Relaxed crystal structures

(OF2)(CF4) (Cm), relaxed in r2SCAN+rVV10:
{"group": "Cm", "cell": {"a": 5.89, "b": 5.668, "c": 6.329, "beta": 103.3}, "sites": [["C", "2a", 0, 0, 0], ["F", "2a", 0.2119, 0, 0.1288], ["F", "2a", 0.8426, 0, 0.1186], ["F", "4b", 0.9733, 0.1907, 0.8755], ["F", "4b", 0.625, 0.1945, 0.4569], ["O", "2a", 0.5427, 0, 0.5541]]}

SiOF6 (Cm), relaxed in r2SCAN+rVV10:
{"group": "Cm", "cell": {"a": 5.976, "b": 5.677, "c": 6.704, "beta": 103.92}, "sites": [["Si", "2a", 0, 0, 0], ["F", "2a", 0.2484, 0, 0.1429], ["F", "2a", 0.8194, 0, 0.1333], ["F", "4b", 0.9667, 0.2241, 0.8608], ["F", "4b", 0.6382, 0.1946, 0.4594], ["O", "2a", 0.5597, 0, 0.5523]]}

(OF2)(SF6) (Cm), relaxed in r2SCAN+rVV10:
{"group": "Cm", "cell": {"a": 4.836, "b": 7.951, "c": 6.932, "beta": 99.37}, "sites": [["S", "2a", 0, 0, 0], ["F", "2a", 0.306, 0, 0.1182], ["F", "4b", 0.914, 0.1398, 0.1398], ["F", "2a", 0.6944, 0, 0.8809], ["F", "4b", 0.0858, 0.14, 0.8601], ["F", "4b", 0.4928, 0.1387, 0.4953], ["O", "2a", 0.3268, 0, 0.527]]}

(OF2)(SF6) (Cc), relaxed in r2SCAN+rVV10:
{"group": "Cc", "cell": {"a": 13.624, "b": 7.753, "c": 5.135, "beta": 106.49}, "sites": [["S", "4a", 0, 0.2497, 0], ["O", "4a", 0.234, 0.2062, 0.6315], ["F", "4a", 0.0522, 0.2759, 0.7667], ["F", "4a", 0.0673, 0.0838, 0.0973], ["F", "4a", 0.0856, 0.364, 0.1948], ["F", "4a", 0.2462, 0.3819, 0.6955], ["F", "4a", 0.2614, 0.1249, 0.8863], ["F", "4a", 0.4145, 0.3644, 0.3052], ["F", "4a", 0.433, 0.0846, 0.4032], ["F", "4a", 0.4482, 0.2766, 0.7342]]}

(NO)(PF6) (R3m), relaxed in r2SCAN+rVV10:
{"group": "R3m", "cell": {"a": 6.845, "c": 7.777}, "sites": [["P", "3a", 0, 0, 0], ["F", "9b", 0.1113, 0.8887, 0.1208], ["F", "9b", 0.8889, 0.1111, 0.8804], ["N", "3a", 0, 0, 0.4379], ["O", "3a", 0, 0, 0.5747]]}

Be2NOF5 (P3), relaxed in r2SCAN+rVV10:
{"group": "P3", "cell": {"a": 4.475, "c": 6.008}, "sites": [["Be", "1b", "1/3", "2/3", 0.098], ["Be", "1c", "2/3", "1/3", 0.9017], ["F", "1b", "1/3", "2/3", 0.3496], ["F", "1c", "2/3", "1/3", 0.654], ["F", "3d", 0.3584, 0.0003, 0.0023], ["N", "1a", 0, 0, 0.4128], ["O", "1a", 0, 0, 0.5905]]}

(OF2)(SF6) (P1), relaxed in r2SCAN+rVV10:
{"group": "P1", "cell": {"a": 4.523, "b": 4.619, "c": 6.132, "alpha": 87.09, "beta": 92.81, "gamma": 98.1}, "sites": [["S", "1a", 0, 0, 0], ["F", "1a", 0.2369, 0.2844, -0.0053], ["F", "1a", 0.7631, 0.7156, 1.0042], ["F", "1a", 0.8244, 0.1344, 0.1758], ["F", "1a", 0.1762, 0.8654, 0.8243], ["F", "1a", 0.1919, 0.8594, 0.1874], ["F", "1a", 0.8086, 0.1398, 0.8117], ["O", "1a", 0.4867, 0.5741, 0.56], ["F", "1a", 0.7758, 0.6078, 0.4812], ["F", "1a", 0.3512, 0.3073, 0.4783]]}

(OF2)(SF6) (P21), relaxed in r2SCAN+rVV10:
{"group": "P2_1", "cell": {"a": 4.536, "b": 4.652, "c": 12.368, "beta": 93.56}, "sites": [["S", "2a", 0.7777, 0, 0.1613], ["F", "2a", -0.005, 0.2639, 0.1602], ["F", "2a", 0.5604, 0.7362, 0.1627], ["F", "2a", 0.6003, 0.1534, 0.25], ["F", "2a", -0.017, 0.8549, 0.2527], ["F", "2a", 0.5723, 0.1458, 0.0698], ["F", "2a", 0.9549, 0.8464, 0.0724], ["O", "2a", 0.2989, 0.465, 0.382], ["F", "2a", 0.0252, 0.4212, 0.4258], ["F", "2a", 0.4001, 0.7251, 0.4284]]}

(OF2)(SF6) (P-1), relaxed in r2SCAN+rVV10:
{"group": "P-1", "cell": {"a": 4.535, "b": 9.298, "c": 6.067, "alpha": 86.88, "beta": 92.37, "gamma": 97.79}, "sites": [["S", "1a", 0, 0, 0], ["S", "1c", 0, 0.5, 0], ["F", "2i", 0.2359, 0.1407, 0.983], ["F", "2i", 0.8319, 0.0711, 0.1784], ["F", "2i", 0.1972, 0.9333, 0.1884], ["F", "2i", 0.2251, 0.6444, 1.0032], ["F", "2i", 0.8124, 0.5587, 0.1793], ["F", "2i", 0.1927, 0.4299, 0.1881], ["O", "2i", 0.4918, 0.2872, 0.5602], ["F", "2i", 0.7842, 0.3018, 0.487], ["F", "2i", 0.3574, 0.1567, 0.4738]]}
